Relaxed surfaces of Si4O7Te (P-62c)

Miller indices refer to the conventional cell with roughly a = 14.2 Å, c = 8.4 Å. A slab's termination, or an adsorbate's site, needn't be the most stable one. Unless it was free, the lattice is the bulk crystal's, which may come from another functional.

A (21-31) slab (126 O, 72 Si and 18 Te atoms), relaxed in r2SCAN with the first 78 atoms held:
216
Lattice="16.5032 0 0 2.3618 21.8395 0 0 0 26.44" pbc="T T F"
Te 5.596 20.268 11.126
O 14.343 7.539 11.199
O 2.29 10.266 11.173
O 16.93 12.14 11.199
O 4.203 14.82 11.237
Si 11.694 10.669 11.338
O 11.898 3.362 11.376
Te 13.002 14.835 11.352
O 7.988 17.841 11.357
Si 7.114 2.043 11.528
O 4.712 9.297 11.598
Si 8.115 7.049 11.746
O 6.556 7.453 11.666
O 12.121 21.107 11.699
O 8.622 12.308 11.84
O 10.363 16.828 11.897
O 10.542 9.725 11.964
O 8.209 5.486 12.114
Te 17.009 5.598 12.087
O 8.333 2.872 12.214
Si 3.443 10.026 12.28
Si 7.353 18.978 12.313
Si 15.275 7.323 12.501
O 12.184 11.69 12.507
O 14.738 12.258 12.607
Si 16.344 12.299 12.692
O 3.932 11.486 12.805
Si 13.259 12.865 12.837
Si 4.108 15.046 12.828
Si 11.269 15.849 12.808
O 8.573 19.92 12.835
O 8.861 7.928 12.872
O 15.913 8.767 12.895
Si 11.733 3.647 12.951
Si 8.678 4.239 13.027
Te 5.357 1.407 13.16
O 10.279 4.289 13.241
O 2.55 15.119 13.233
O 4.855 16.414 13.237
Si 9.688 9.257 13.254
O 6.486 11.786 13.298
Si 8.092 11.88 13.305
O 16.827 13.696 13.334
Si 11.973 20.887 13.289
O 12.865 4.683 13.444
Te 15.125 17.814 13.386
O 10.337 14.714 13.483
O 16.874 11.089 13.624
O 4.821 13.816 13.598
O 6.675 18.289 13.606
O 12.137 19.316 13.596
O 11.882 2.246 13.734
O 14.369 6.83 13.744
O 8.679 10.432 13.701
Si 5.007 12.221 13.779
Si 8.917 21.174 13.812
O 10.518 21.392 13.782
Si 16.839 9.518 14.001
O 11.906 16.741 14.01
Te 2.628 8.576 14.121
O 13.104 21.724 14.075
Si 17.917 14.507 14.2
Si 5.682 17.254 14.336
Si 12.833 18.045 14.308
O 8.575 12.987 14.373
O 13.072 13.276 14.389
Si 13.307 5.855 14.459
O 10.681 8.954 14.483
Si 11.184 1.256 14.797
Si 9.666 14.088 14.813
O 11.994 6.696 14.885
O 17.209 15.726 14.976
Te 7.48 4.385 15.195
O 6.536 16.223 15.241
O 2.086 13.496 15.267
O 4.673 18.097 15.268
O 8.448 20.777 15.306
Si 15.94 16.626 15.407
O 4.09 1.456 6.138
O 15.255 5.898 6.129
Te 11.484 1.661 6.815
Te 8.199 9.267 7.203
O 9.796 19.371 7.242
O 3.905 13.032 7.391
Si 4.354 0.879 7.505
Si 15.13 6.641 7.477
O 15.834 8.187 7.558
Te 4.371 15.127 7.594
O 13.477 6.698 7.95
O 6.463 21.215 7.996
O 8.23 2.144 8.115
O 6.211 3.99 8.058
Si 6.379 5.548 8.062
Si 6.213 17.02 8.088
Te 13.436 2.848 8.233
O 7.815 6.151 8.153
O 4.967 6.272 8.178
O 10.521 6.902 8.219
O 7.515 16.02 8.165
O 6.642 18.561 8.299
O 5.037 10.79 8.432
Si 9.671 2.126 8.64
Si 8.995 7.317 8.647
O 16.001 5.896 8.745
Si 4.088 12.133 8.686
O 4.77 1.793 8.783
Si 12.105 6.765 8.801
Si 9.872 19.565 8.773
Si 16.213 9.017 8.903
Si 6.447 10.099 8.86
Si 6.931 20.023 9.014
O 2.244 5.989 9.108
O 17.049 10.413 9.085
Si 5.371 3.204 9.25
O 10.285 3.529 9.286
Te 10.798 11.642 9.264
O 8.15 13.437 9.302
Si 3.82 5.845 9.384
O 2.604 11.962 9.367
Si 7.855 15.029 9.432
O 8.455 20.195 9.426
O 11.018 20.57 9.379
O 6.018 8.652 9.474
O 14.739 9.397 9.453
O 10.068 0.97 9.748
O 4.208 4.289 9.67
Si 0.716 6.381 9.685
O 12.277 8.114 9.671
O 10.043 18.176 9.667
Si 11.749 3.881 9.848
O 12.011 5.473 9.792
O 17.119 7.999 9.817
O 5.026 12.889 9.811
O 7.327 11.003 9.916
Si 5.075 14.491 9.944
Si 1.419 11.232 10.2
Si 8.512 12.107 10.202
O 9.081 15.725 10.151
O 8.796 7.308 10.265
Si 13.623 8.698 10.348
O 6.52 15.1 10.358
Si 11.398 21.738 10.383
O 6.353 3.049 10.504
O 4.273 6.884 10.538
Si 9.365 17.214 10.719
Si 5.351 8.066 10.815
O 7.699 0.702 10.888
O 13.076 9.868 11.268
O 9.897 2.009 15.437
Si 11.463 8.051 15.542
O 16.13 9.466 15.468
Te 17.274 20.92 15.541
O 14.024 5.204 15.75
O 8.921 15.211 15.664
Si 12.346 12.996 15.807
O 10.8 13.46 15.758
O 14.781 15.634 15.861
O 13.023 18.078 15.937
O 12.225 0.941 15.977
O 12.761 8.863 16.025
O 12.324 11.436 16.198
Te 4.604 11.631 16.248
Si 7.814 16.145 16.294
Si 9.352 3.228 16.385
O 16.531 17.635 16.534
Si 2.776 13.327 16.701
O 8.54 17.464 16.813
Si 4.137 18.376 16.77
O 10.561 4.155 16.918
O 13.126 13.835 16.934
Si 8.713 20.794 16.893
Si 13.332 0.405 16.975
Si 12.86 10.148 17.004
Si 15.939 10.083 16.971
O 3.619 14.772 17.012
O 2.524 18.468 16.982
Si 17.459 18.887 16.954
O 16.585 11.553 17.085
Si 14.326 14.871 17.225
O 7.045 0.38 17.304
Si 14.14 5.36 17.356
O 14.387 10.325 17.385
O 9.671 19.627 17.408
O 4.862 19.681 17.353
Te 9.962 7.716 17.537
Si 12.856 17.568 17.474
O 8.635 2.416 17.63
Si 4.875 15.522 17.566
O 7.241 20.711 17.583
Si 8.551 0.809 17.663
O 13.957 1.672 17.74
O 14.95 6.712 17.732
O 4.645 17.091 17.655
O 15.616 14.089 17.779
O 11.29 17.621 17.824
O 14.974 4.055 17.899
O 1.708 13.31 17.879
O 13.58 16.184 17.947
O 12.662 5.32 17.991
O 16.457 8.885 17.953
Si 9.658 18.081 18.029
O 12.064 21.712 17.976
O 14.974 21.22 18.068
Si 15.289 2.515 18.187
Si 16.634 12.781 18.24
Si 15.095 19.66 18.221
Te 6.984 14.711 18.293
O 13.849 18.73 18.273
Si 5.816 20.603 18.266
Si 11.101 4.9 18.363
O 16.623 19.216 18.386
Si 16.251 7.376 18.565
Te 0.652 1.486 19.033
Te 11.461 9.545 19.005
O 5.377 21.242 19.562
O 16.382 12.349 19.69

A (10-11) slab (84 O, 48 Si and 12 Te atoms), relaxed in r2SCAN with the first 51 atoms held:
144
Lattice="14.223 0 0 7.1115 14.8924 0 0 0 27.5428" pbc="T T F"
Si 12.579 11.291 11.224
O 9.793 3.994 11.787
O 15.881 7.677 11.815
Si 8.794 2.745 11.982
Si 11.282 4.542 12.07
O 13.876 11.703 12.095
O 11.236 14.603 12.168
Si 15.481 11.681 12.279
O 2.379 3.861 12.364
Si 12.968 1.961 12.504
O 5.08 2.12 12.575
O 14.562 2.202 12.589
Te 10.865 10.188 12.638
O 15.972 10.188 12.638
O 7.451 3.281 12.688
O 12.191 3.364 12.702
Si 5.857 3.523 12.773
O 9.491 1.622 12.913
Si 15.481 8.695 12.998
O 11.236 5.773 13.109
Si 4.171 0.942 13.207
O 13.876 8.672 13.182
Si 1.682 2.739 13.295
O 2.681 1.489 13.49
O 15.881 12.699 13.462
Si 12.579 9.085 14.053
Te 12.346 0.336 14.273
O 5.516 4.067 14.268
Si 10.011 1.167 14.374
O 16.193 8.25 14.371
Te 5.235 7.499 14.465
O 4.802 0.458 14.606
Si 11.282 6.285 14.636
O 15.552 3.397 14.723
O 11.913 7.764 14.701
Si 15.481 13.424 14.845
O 13.876 13.604 14.891
O 16.193 14.864 14.936
O 16.602 5.761 15.16
O 9.793 6.347 15.249
Si 5.857 5.256 15.324
Si 17.122 7.287 15.275
O 13.087 10.034 15.273
O 9.843 2.439 15.374
O 12.191 5.264 15.498
O 7.451 5.246 15.58
Si 12.579 14.261 15.595
Si 15.905 4.482 15.861
Te 10.865 12.54 16.1
O 15.972 12.54 16.1
Si 8.794 5.705 16.339
O 5.022 0.723 7.015
Si 13.729 4.039 7.24
Te 6.032 12.051 7.228
Te 4.479 2.721 7.298
O 12.281 2.896 7.626
O 12.071 10.952 7.648
Si 18.006 11.404 7.589
O 15.072 3.073 7.795
O 14.428 9.625 8.008
O 17.166 9.937 7.95
O 8.031 13.19 8.071
O 2.1 0.772 8.317
Si 11.463 1.759 8.262
O 9.869 1.736 8.374
Si 2.094 2.353 8.445
Te 11.463 7.702 8.353
Si 15.857 9.201 8.409
O 17.029 12.43 8.44
Si 5.701 0.862 8.475
O 7.308 0.929 8.516
Si 12.776 9.906 8.505
O 12.123 0.4 8.74
O 13.517 4.895 8.669
Si 8.573 14.291 9.015
O 16.072 7.879 9.24
Si 8.706 1.065 9.342
Si 12.735 5.964 9.59
O 5.056 0.186 9.747
O 16.334 14.529 9.849
O 2.485 2.949 9.915
Si 17.019 13.054 9.934
O 0.3 0.071 10.001
Si 12.944 0.075 10.144
O 13.116 10.262 10.097
O 9.758 13.906 10.082
O 16.244 5.517 10.297
O 13.906 6.758 10.433
Si 15.484 6.923 10.459
O 8.44 2.074 10.554
O 11.976 12.635 10.589
Si 11.232 14.045 10.646
O 11.875 5.079 10.671
Te 5.208 4.978 10.847
Si 2.822 4.233 10.857
O 16.105 12.09 10.853
O 12.553 1.403 11.027
Te 19.195 12.871 11.093
O 14.579 5.022 16.639
Si 12.529 10.756 16.594
O 5.108 4.78 16.7
O 6.069 0.279 16.795
O 16.927 7.785 16.822
Si 9.98 2.882 16.947
O 2.669 3.815 16.921
Si 12.962 5.03 16.89
O 9.439 4.402 17.017
O 13.888 11.288 17.286
O 11.614 9.72 17.381
Si 15.446 11.679 17.39
O 8.625 6.792 17.53
O 16.358 10.324 17.543
O 4.571 2.234 17.638
Si 4.137 3.797 17.597
O 9.118 1.823 17.758
O 12.602 6.384 17.751
Te 12.296 2.897 17.935
Si 16.806 8.85 18.02
Si 5.636 1.109 18.138
Te 4.996 9.422 18.848
O 15.558 12.495 18.79
O 6.806 1.873 18.888
Si 9.224 7.35 18.938
O 9.655 8.891 18.894
O 15.633 8.236 19.024
Si 11.118 9.703 18.975
O 4.021 4.364 19.082
Si 12.184 6.976 19.198
Si 8.433 1.75 19.278
Te 12.191 13.632 19.292
O 10.588 6.527 19.433
O 8.55 0.083 19.512
O 12.195 8.539 19.503
Si 14.754 13.694 19.532
Si 15.206 6.837 19.701
Si 6.168 7.377 19.651
O 11.153 11.075 19.669
O 7.761 7.291 19.817
O 13.668 6.548 19.999
O 16.408 5.937 20.09
O 5.174 6.298 20.176
O 8.984 2.697 20.337
Si 3.848 5.109 20.544
O 13.745 13.517 20.771

A (11-21) slab (84 O, 48 Si and 12 Te atoms), relaxed in r2SCAN with the first 55 atoms held:
144
Lattice="16.5032 0 0 -1.8836 16.3954 0 0 0 25.059" pbc="T T F"
Si -0.159 11.792 10.623
O 9.871 1.097 10.705
Si 13.307 5.111 10.735
Si 13.259 12.304 10.904
O 10.363 16.377 10.976
Te 7.48 3.505 11.084
Te 2.628 7.831 11.084
O 8.679 9.733 11.137
O 6.486 11.145 11.083
Si 8.092 11.234 11.114
Si 0.336 8.774 11.201
O 0.371 10.389 11.226
O 11.994 5.82 11.357
Si 4.108 14.419 11.436
O 10.681 8.107 11.528
O 0.323 12.986 11.592
Si 11.269 15.203 11.617
Si 5.007 11.447 11.657
O 14.004 4.176 11.847
O 2.55 14.389 11.847
Si 9.236 1.961 11.914
O 4.821 13.037 11.877
O 10.337 13.935 11.989
O 4.855 15.644 12.172
Si 11.359 6.907 12.37
O 8.575 12.041 12.422
O -0.36 8.222 12.55
O 13.072 12.317 12.509
Si 1.414 13.557 12.632
Te 0.505 0.567 12.664
O 10.456 2.743 12.653
O 8.558 0.972 12.995
O 11.906 15.768 13.002
Si 9.666 12.999 13.122
O 14.02 1.97 13.241
O 12.579 7.54 13.241
Si 13.856 3.568 13.333
O 2.086 12.312 13.415
Si 5.682 16.184 13.445
Si 14.717 0.562 13.614
O 0.706 14.545 13.686
Te 9.603 5.885 13.793
O 12.455 10.096 13.792
Te 4.751 10.212 13.793
Si 12.36 11.702 13.823
O 10.802 12.113 13.847
Si 10.801 3.716 13.911
O 12.402 3.935 13.935
Si -0.524 8.108 14.146
O 6.536 14.96 14.066
O 8.958 13.917 14.238
O 14.987 4.184 14.302
Si -0.563 15.311 14.327
Si 12.923 8.662 14.367
O 14.524 8.658 14.587
O 11.851 3.602 7.044
Si 13.99 8.802 7.121
Te 10.715 11.757 7.078
Te 7.924 0.579 7.35
O -0.054 9.914 7.286
O 5.055 14.663 7.262
Si 6.296 9.53 7.392
O 8.046 13.515 7.72
O 8.415 2.545 7.909
O 14.669 7.48 7.919
O 7.088 7.899 7.924
O 7.376 10.76 7.978
Si 0.918 10.606 8.223
Si 8.454 11.967 8.203
O 8.104 5.294 8.352
O 13.095 9.538 8.36
Si 7.714 14.958 8.391
O 2.434 10.148 8.51
Si 11.743 3.437 8.566
Si 8.004 6.85 8.624
O 5.059 9.403 8.709
Si 5.178 15.036 8.771
Si 8.731 3.766 8.899
Si 11.81 10.394 8.869
O 8.97 15.783 8.921
O 11.862 1.869 9.149
O 0.539 11.872 9.144
O 10.279 3.98 9.222
Te 1.254 5.976 9.225
Si 15.386 7.039 9.284
O 10.59 9.395 9.289
Si 3.719 9.788 9.449
O 12.866 4.238 9.489
O 6.582 14.638 9.539
O 8.931 7.417 9.774
O 8.641 12.048 9.83
O 4.035 14.725 9.849
Si 11.227 0.646 9.916
Te 12.954 14.554 9.915
O -0.622 8.436 9.97
O 12.243 11.217 10.226
O 14.417 6.227 10.279
Si 9.709 8.707 10.428
O 3.902 10.972 10.545
O 14.754 11.801 10.513
O 6.54 0.358 14.539
O -0.39 6.553 14.587
Si 2.93 11.707 14.653
O 14.767 14.269 14.71
O 0.553 9.092 14.793
O 12.325 0.006 15.07
O 13.177 12.174 15.103
Si 7.772 14.586 15.09
O 14.82 0.371 15.235
O 10.261 3.085 15.264
Si 15.584 5.244 15.338
O 3.642 13.044 15.403
O 2.121 10.927 15.744
O 2.397 16.009 15.674
O -0.181 16.051 15.739
Si 13.781 13.517 15.767
Si 5.802 0.241 15.975
O 12.447 14.408 16.047
Si 11.771 15.867 15.953
O 0.328 4.576 16.145
O 8.227 15.742 16.125
Si 0.817 9.945 16.215
Si 4.839 13.744 16.157
Si 3.01 0.324 16.309
O 14.317 5.612 16.322
O -0.387 11.133 16.279
Si 11.467 0.256 16.463
Si 12.732 5.612 16.505
Te 11.815 7.899 16.568
Te 6.924 12.661 16.575
O 4.655 15.244 16.604
O 5.622 1.522 16.838
Te 3.455 2.793 16.81
Si 0.839 3.195 16.832
O 12.037 4.254 16.815
Si 10.584 3.229 16.886
O 11.139 1.673 17.087
O 14.589 13.082 17.081
O 10.873 16.039 17.333
O -0.074 2.111 17.373
O 1.024 9.102 17.471
Si -0.94 11.831 17.662
O 2.972 1.024 17.752
O 9.58 3.833 17.851

A (10-12) slab (126 O, 72 Si and 18 Te atoms), relaxed in r2SCAN with the first 81 atoms held:
216
Lattice="14.223 0 0 0 26.0182 0 0 0 26.0666" pbc="T T F"
O 1.329 18.763 11.011
O 13.876 13.268 11.093
Si 5.467 0.447 11.185
O 5.516 5.329 11.156
Si 1.258 10.128 11.163
O 1.749 11.663 11.214
Te 10.865 11.663 11.214
Si 5.467 22.878 11.242
Te 3.753 24.672 11.214
O 8.86 24.672 11.214
O 13.876 10.057 11.335
Si 1.258 13.197 11.264
O 5.516 17.996 11.272
O 1.329 4.562 11.416
O 9.082 22.122 11.717
O 9.843 3.465 11.789
O 11.236 16.044 11.935
Si 10.011 20.82 11.941
O 4.802 21.565 11.906
Si 11.282 7.369 12.101
O 6.764 23.325 12.096
Si 8.37 23.485 12.189
Te 5.235 8.585 12.259
Si 12.579 10.223 12.284
Te 12.346 21.594 12.259
O 1.97 9.334 12.368
Si 5.857 6.194 12.49
O 2.379 6.725 12.467
O 11.913 8.777 12.557
Si 1.682 19.018 12.563
O 5.975 0.849 12.678
O 7.451 6.116 12.735
O 12.191 6.155 12.66
O 9.793 7.265 12.708
O 1.658 13.864 12.676
O 2.681 20.275 12.708
Si 1.682 5.305 12.802
Si 5.857 18.123 12.857
Si 2.899 8.165 12.983
O 7.451 18.334 13.004
O 12.191 18.258 12.968
Si 4.171 20.727 13.126
O 2.379 17.688 13.162
O 9.491 19.993 13.228
Si 11.282 16.954 13.264
Si 10.011 3.498 13.407
O 0.339 19.347 13.386
O 5.08 19.423 13.422
Si 12.968 19.557 13.532
Si 8.794 6.357 13.588
O 2.681 4.397 13.682
O 0.339 5.546 13.655
O 5.08 5.507 13.73
O 13.087 10.814 13.712
O 9.793 17.406 13.682
O 8.77 23.817 13.714
O 4.802 2.885 13.832
Si 8.794 18.663 13.827
O 9.491 4.938 13.923
Si 12.968 5.468 13.899
O 9.082 2.329 14.022
Si 5.467 1.44 14.106
Te 12.346 3.077 14.131
Te 5.235 16.087 14.131
Si 1.258 14.195 14.201
Si 4.171 4.293 14.289
O 13.876 14.356 14.294
Si 2.899 16.861 14.449
O 11.913 16.116 14.484
O 4.124 21.637 14.455
O 2.732 8.198 14.601
O 1.97 15.559 14.673
O 8.441 7.1 14.974
O 6.764 1.606 15.055
Si 12.579 14.803 15.148
O 12.628 19.684 15.118
Si 8.37 24.483 15.126
Te 3.753 0 15.176
O 8.86 0 15.176
O 1.749 13.009 15.176
Te 10.865 13.009 15.176
O 8.377 0.002 6.021
Te 11.642 10.504 6.21
O 8.846 23.502 7.096
Te 5.52 24.521 7.145
Si 8.117 25.067 7.175
Si 13.958 12.1 7.252
O 12.711 16.692 7.283
O 0.729 10.709 7.607
O 1.61 8.043 7.662
Si 12.096 8.818 7.735
O 7.101 21.499 7.685
Si 8.564 22.092 7.67
O 4.041 1.522 7.934
O 8.085 16.563 7.855
O 4.495 21.176 8.038
O 12.406 5.423 8.095
O 11.223 7.57 8.091
Te 4.857 7.234 8.189
Si 5.733 22.355 8.191
O 9.748 18.634 8.308
Te 12.788 20.109 8.342
O 9.715 21.253 8.273
Si 2.517 6.938 8.358
Si 0.768 9.314 8.357
Si 13.19 17.556 8.446
O 13.496 8.721 8.555
Te 6.448 15.553 8.632
O 0.648 17.701 8.649
Si 4.318 19.746 8.662
O 8.645 25.45 8.695
O 13.239 12.391 8.757
O 9.765 5.797 8.916
Si 8.98 17.35 8.928
O 5.594 18.892 8.918
O 2.896 19.151 8.94
Te 11.736 1.901 9.022
O 5.047 3.823 9.004
Si 10.457 19.92 8.977
Si 12.716 4.184 9.136
O 7.151 5.473 9.113
O 1.915 5.717 9.124
Si 4.094 2.405 9.176
O 0.087 3.895 9.243
Si 8.588 4.861 9.185
Si 11.383 6.264 9.203
O 8.694 3.352 9.53
Si 5.578 5.179 9.548
O 2.664 3.174 9.639
Si 1.8 18.083 9.636
O 10.038 16.404 9.689
O 1.593 9.399 9.762
O 4.567 14.767 9.842
O 5.998 22.341 9.796
Si 1.529 4.239 9.853
O 11.895 14.514 9.863
Si 6.319 17.695 9.876
Si 3.119 15.216 9.974
O 2.689 16.736 9.963
O 12.645 17.08 9.959
O 7.89 18.019 10.008
Si 12.609 13.084 10.072
O 1.961 14.149 10.137
Si 8.331 25.814 10.217
O 11.849 4.946 10.284
Si 11.475 16.021 10.316
O 6.745 26.007 10.338
Si 9.819 2.507 10.456
O 11.272 7.322 10.496
O 9.991 19.972 10.547
O 4.732 1.761 10.573
O 9.083 1.126 10.76
O 1.51 10.4 15.129
O 6.764 24.439 15.117
Si 8.342 1.498 15.201
Si 12.592 11.176 15.234
O 12.639 6.273 15.288
O 8.443 19.077 15.339
O 9.962 21.177 15.553
O 2.7 17.892 15.688
Si 2.353 9.225 15.792
O 11.948 9.845 15.845
O 4.142 4.479 15.884
Si 4.371 21.873 16.041
Si 1.224 11.748 16.068
O 13.814 11.812 16.084
O 0.342 21.442 16.108
O 4.845 6.98 16.288
O 9.014 23.629 16.331
Si 5.687 24.755 16.337
Si 8.573 7.691 16.459
O 5.316 20.576 16.528
O 5.039 23.21 16.512
O 8.726 2.191 16.63
O 9.768 8.688 16.607
O 13.358 15.398 16.563
Si 12.058 19.353 16.594
Si 9.179 19.975 16.556
Si 5.532 8.332 16.744
Si 9.886 22.329 16.713
O 1.392 8.262 16.764
O 2.967 21.718 16.837
Si 12.647 6.431 16.888
O 7.128 8.333 16.853
O 10.514 19 16.866
Si 4.374 5.554 17.085
Si 13.892 16.785 17.052
O 12.912 17.977 17.056
Si 1.421 6.753 17.179
Si 11.224 9.259 17.226
Te 4.073 10.3 17.242
Si 2.379 18.123 17.241
Si 1.532 21.151 17.2
Si 6.061 19.455 17.346
O 2.7 5.935 17.412
O 14.215 6.128 17.383
O 12.064 7.782 17.408
O 2.019 11.558 17.407
Si 13.511 21.798 17.384
Te 11.951 23.666 17.36
O 8.755 6.383 17.466
O 7.598 19.368 17.528
O 1.726 19.545 17.495
O 6.298 25.481 17.546
O 1.159 16.99 17.56
O 12.578 20.479 17.614
O 9.164 21.241 17.723
Si 9.348 5.049 18.015
Si 8.623 2.261 18.214
Te 11.652 4.453 18.162
O 5.219 5.293 18.324
O 0.615 21.774 18.42
O 8.366 3.891 18.453
O 11.157 10.129 18.471
Te 4.595 17.797 18.501
O 9.071 1.367 19.338

A (10-12) slab (126 O, 72 Si and 18 Te atoms), relaxed in r2SCAN with the first 72 atoms held:
216
Lattice="14.223 0 0 0 26.0182 0 0 0 25.8473" pbc="T T F"
O 9.082 22.122 11.093
O 9.843 3.465 11.165
O 11.236 16.044 11.311
Si 10.011 20.82 11.317
O 4.802 21.565 11.282
Si 11.282 7.369 11.477
O 6.764 23.325 11.472
Te 5.235 8.585 11.635
Te 12.346 21.594 11.635
Si 8.37 23.485 11.565
O 1.97 9.334 11.744
Si 12.579 10.223 11.66
O 2.379 6.725 11.843
Si 5.857 6.194 11.866
O 11.913 8.777 11.933
Si 1.682 19.018 11.939
O 12.191 6.155 12.036
O 5.975 0.849 12.054
O 7.451 6.116 12.111
O 9.793 7.265 12.084
O 1.658 13.864 12.052
O 2.681 20.275 12.084
Si 1.682 5.305 12.178
Si 5.857 18.123 12.233
O 12.191 18.258 12.344
Si 2.899 8.165 12.359
O 7.451 18.334 12.38
O 2.379 17.688 12.538
Si 4.171 20.727 12.502
Si 11.282 16.954 12.64
O 9.491 19.993 12.604
Si 10.011 3.498 12.783
O 0.339 19.347 12.762
O 5.08 19.423 12.798
Si 12.968 19.557 12.908
O 0.339 5.546 13.031
Si 8.794 6.357 12.964
O 2.681 4.397 13.058
O 5.08 5.507 13.106
O 13.087 10.814 13.088
O 9.793 17.406 13.058
O 8.77 23.817 13.09
O 4.802 2.885 13.208
Si 8.794 18.663 13.203
O 9.491 4.938 13.299
Si 12.968 5.468 13.275
O 9.082 2.329 13.398
Si 5.467 1.44 13.482
Te 12.346 3.077 13.507
Te 5.235 16.087 13.507
Si 1.258 14.195 13.577
Si 4.171 4.293 13.665
O 13.876 14.356 13.67
Si 2.899 16.861 13.825
O 4.124 21.637 13.831
O 11.913 16.116 13.86
O 2.732 8.198 13.977
O 1.97 15.559 14.049
O 8.441 7.1 14.35
O 6.764 1.606 14.431
Si 12.579 14.803 14.524
O 12.628 19.684 14.494
Si 8.37 24.483 14.502
Te 3.753 0 14.552
O 8.86 0 14.552
Si 8.37 1.535 14.603
O 12.628 6.334 14.61
Si 12.579 11.216 14.581
O 1.749 13.009 14.552
Te 10.865 13.009 14.552
O 6.764 24.413 14.673
O 8.441 18.918 14.755
O 1.718 10.299 6.385
Te 11.523 20.121 7.248
O 3.997 1.544 7.306
Si 4.253 18.693 7.28
O 12.29 6.493 7.409
O 1.287 7.758 7.388
Te 4.582 7.207 7.614
Si 1.458 9.399 7.561
Si 2.286 6.6 7.783
O 8.904 18.142 8.1
O 5.396 19.903 8.08
Si 8.516 16.464 8.151
O 4.854 17.391 8.205
O 0.12 18.399 8.179
O 2.798 18.989 8.192
O 8.062 20.64 8.236
O 1.697 5.25 8.29
Si 12.768 18.34 8.321
O 9.193 0.081 8.37
O 4.961 3.877 8.351
O 7.131 5.504 8.419
O 9.828 5.707 8.362
O 13.396 12.286 8.416
O 3.876 14.628 8.371
Si 9.316 19.59 8.523
Si 6.504 20.874 8.533
Te 11.25 1.359 8.57
Si 4.118 2.403 8.555
Si 8.562 4.873 8.605
Si 11.492 6.152 8.659
O 0.053 3.314 8.904
Si 5.557 5.215 8.888
O 1.892 16.589 8.868
Si 1.626 18.188 8.898
O 8.538 3.355 8.988
Si 12.683 3.338 9.056
O 1.644 9.558 9.133
Si 2.577 15.156 9.091
O 12.118 17.14 9.087
O 2.691 2.976 9.233
O 9.737 15.956 9.176
O 6.175 22.259 9.204
Si 1.485 3.966 9.327
O 11.977 14.511 9.265
O 7.23 16.561 9.253
O 12.022 4.727 9.416
Si 12.637 13.009 9.544
O 1.449 14.118 9.491
Si 5.692 16.918 9.467
Si 11.227 15.834 9.708
O 6.759 25.873 9.689
Si 8.39 25.912 9.704
O 4.888 1.813 9.905
O 11.248 7.204 9.878
Si 9.5 2.417 9.989
O 9.768 19.809 10.058
Te 3.805 24.638 10.327
O 1.325 18.701 10.403
Si 5.516 0.476 10.518
O 5.512 5.386 10.486
Si 1.219 10.174 10.583
Te 10.797 11.582 10.574
O 1.642 11.718 10.644
Te 4.637 14.867 10.557
Si 5.479 22.877 10.61
O 8.886 24.63 10.587
O 8.682 1.227 10.656
O 13.865 9.978 10.721
Si 0.981 13.191 10.737
O 5.535 18.034 10.66
O 1.303 4.597 10.785
O 13.613 13.26 10.884
O 11.67 10.019 15.093
O 2.077 10.489 15.117
O 2.885 17.715 15.187
O 4.143 4.348 15.262
Si 2.845 9.078 15.371
O 13.894 11.607 15.405
Si 4.373 21.702 15.449
Si 1.266 11.809 15.55
O 9.076 23.536 15.636
O 0.62 6.595 15.75
Te 5.277 9.661 15.684
Si 5.525 24.645 15.714
O 0.791 19.657 15.763
O 5.542 20.63 15.808
O 9.769 20.954 15.833
Si 10.225 22.47 15.81
O 8.796 2.293 15.938
Si 8.959 7.149 15.914
Si 13.437 19.977 15.893
O 11.684 22.876 15.942
O 4.814 23.192 15.93
Si 13.269 6.774 16.038
O 13.118 15.342 15.966
O 10.182 8.139 16.095
Si 8.909 19.596 16.133
O 2.939 21.3 16.08
O 9.437 5.621 16.413
O 5.463 6.232 16.475
O 12.77 8.217 16.467
Si 11.419 9.176 16.504
Si 4.225 5.216 16.627
O 2.253 8.34 16.655
O 7.682 7.535 16.802
Si 3.31 17.741 16.777
O 10.005 18.534 16.823
O 12.714 18.755 16.832
Si 1.884 20.347 16.837
O 2.831 5.857 16.97
Si 6.077 7.64 17.043
O 6.21 25.353 17.004
Si 1.571 6.882 17.079
O 1.521 12.252 17.07
Te 5.684 17.424 17.136
Si 11.423 17.924 17.092
O 7.729 19.919 17.115
Te 13.553 22.11 17.15
Si 10.378 4.71 17.348
Si 6.052 20.022 17.271
O 2.677 19.058 17.435
Si 8.367 2.445 17.484
O 2.497 16.457 17.475
O 6.95 3.251 17.633
Si 12.781 15.291 17.56
O 11.225 10.092 17.736
O 11.553 16.48 17.695
O 4.527 4.133 17.824
O 0.986 21.108 17.918
O 9.534 3.478 18.022
Te 12.716 5.302 18.031
O 8.144 0.973 18.085
Si 1.372 15.595 18.109
O 14.12 16.156 18.134
Si 5.516 3.007 18.316
O 0.63 6.688 18.313
O 5.52 8.229 18.363
Si 7.12 25.648 18.425
Te 12.532 13.051 18.473
O 5.475 20.647 18.533
Si 0.96 12.611 18.565
O 1.671 14.187 18.665
Te 5.005 1.255 19.741
O 1.109 11.736 19.795
